Relaxed structures: I4/mmm In(101) on Pm-3m FeNi3(111)

7 cells of In(101) on 3 of FeNi3(111), with [1-5-1] along [1-21]; the film is strained by −1.9% and −2.5% in the plane and +3.7% along its normal. The learned potential PET-MAD placed the film on the substrate, for up to three pairs of terminations. DFT then relaxed up to 6 Å on each side of the interface, with the rest of the substrate held and the rest of the film rigid, and the same atoms of each slab alone.

The interface (Fe18In35Ni54), relaxed in r2SCAN+rVV10:
107
Lattice="0 8.5845 0 -7.4344 -4.2923 0 0 0 38.4" pbc="T T F"
Fe -4.956 -2.861 7.377
Ni -6.195 -0.715 7.377
Ni -3.717 -0.715 7.377
Ni -1.239 -0.715 7.377
Ni -4.956 1.431 7.377
Fe -2.478 1.431 7.377
Ni 0 1.431 7.377
Ni -6.195 3.577 7.377
Ni -3.717 3.577 7.377
Ni -1.239 3.577 7.377
Ni -2.478 5.723 7.377
Fe 0 5.723 7.377
Ni -6.195 -3.577 9.4
Ni -4.956 -1.431 9.4
Fe -2.478 -1.431 9.4
Ni -6.195 0.715 9.4
Ni -3.717 0.715 9.4
Ni -1.239 0.715 9.4
Fe -4.956 2.861 9.4
Ni -2.478 2.861 9.4
Fe 0 2.862 9.4
Ni -3.717 5.008 9.4
Ni -1.239 5.008 9.4
Ni 0 7.154 9.4
Ni -6.195 -2.146 11.423
Ni -3.717 -2.146 11.423
Fe -4.956 0 11.423
Ni -2.478 0 11.423
Fe 0 0 11.423
Ni -6.195 2.146 11.423
Ni -3.717 2.146 11.423
Ni -1.239 2.146 11.423
Ni -4.956 4.292 11.423
Fe -2.478 4.292 11.423
Ni 0 4.292 11.423
Ni -1.239 6.438 11.423
Fe -4.952 -2.853 13.438
Ni -1.242 -0.718 13.432
Fe -2.491 1.438 13.434
Ni -0.003 1.438 13.427
Ni -6.195 3.578 13.436
Ni -3.725 3.584 13.449
Ni -1.246 3.58 13.447
Ni -2.478 5.724 13.45
Fe -0.002 5.719 13.446
Ni -6.196 -0.71 13.453
Ni -3.717 -0.712 13.451
Ni -4.964 1.434 13.456
Ni -6.197 -3.56 15.42
Ni -1.254 0.722 15.406
Ni 0.001 7.159 15.439
Ni -4.953 -1.42 15.473
Ni -6.202 0.725 15.492
Ni -3.729 0.724 15.473
Fe -4.959 2.875 15.524
Ni -2.501 2.875 15.46
Fe -0.016 2.879 15.492
Ni -3.719 5.023 15.475
Ni -1.245 5.011 15.483
Fe -2.479 7.149 15.507
Ni -6.229 -2.131 17.427
Ni -2.459 0.001 17.431
Fe -0.007 0.044 17.405
Ni -1.271 2.126 17.41
Ni -3.721 -2.133 17.529
Fe -4.96 0.001 17.536
Ni -3.72 2.141 17.527
Ni -6.207 2.191 17.501
Ni -4.988 4.342 17.464
Fe -2.489 4.293 17.531
Ni -0.016 4.305 17.538
Ni -1.206 6.462 17.475
In -5.271 -2.064 19.782
In -3.19 0.562 19.803
In -6.368 1.018 19.821
In -0.958 2.976 19.765
In -4.244 3.471 19.776
In -2.23 6.002 19.795
In -0.035 8.243 19.969
In -5.363 -1.943 22.735
In -3.232 0.51 22.75
In -1.117 2.967 22.715
In -4.292 3.571 22.727
In -2.175 6.033 22.749
In -6.428 1.123 22.769
In -0.047 8.498 22.87
In -7.413 -2.729 25.47
In -2.102 -0.89 25.47
In -5.289 -0.276 25.47
In -3.164 2.176 25.47
In -6.351 2.789 25.47
In -1.04 4.629 25.47
In -4.226 5.242 25.47
In -3.845 -1.5 28.221
In -7.032 -0.887 28.221
In -1.721 0.952 28.221
In -4.907 1.565 28.221
In -2.783 4.018 28.221
In -5.969 4.631 28.221
In -0.659 6.471 28.221
In -5.6 -2.106 30.99
In -3.476 0.347 30.99
In -6.662 0.96 30.99
In -1.352 2.8 30.99
In -4.538 3.413 30.99
In -2.414 5.866 30.99
In -0.29 8.318 30.99

The strained slab of I4/mmm In(101) alone (In35), relaxed in r2SCAN+rVV10:
35
Lattice="0 8.5845 0 -7.4344 -4.2923 0 0 0 25.6" pbc="T T F"
In -3.318 -1.119 7.463
In -6.504 -0.506 7.463
In -1.194 1.334 7.463
In -4.381 1.946 7.463
In -2.257 4.399 7.463
In -5.443 5.013 7.464
In -0.133 6.852 7.463
In -5.091 -1.852 10.149
In -2.967 0.6 10.149
In -6.154 1.214 10.149
In -0.842 3.053 10.149
In -4.029 3.666 10.149
In -7.215 4.279 10.149
In -1.905 6.118 10.149
In -6.915 -2.511 12.791
In -1.604 -0.671 12.791
In -4.791 -0.058 12.791
In -2.667 2.395 12.791
In -5.853 3.008 12.791
In -0.542 4.847 12.791
In -3.728 5.46 12.791
In -3.347 -1.282 15.543
In -6.534 -0.669 15.543
In -1.223 1.171 15.543
In -4.409 1.784 15.543
In -2.285 4.237 15.543
In -5.471 4.85 15.543
In -0.161 6.689 15.543
In -5.102 -1.887 18.311
In -2.978 0.566 18.311
In -6.164 1.179 18.311
In -0.854 3.018 18.311
In -4.04 3.631 18.311
In -7.227 4.245 18.311
In -1.916 6.084 18.311
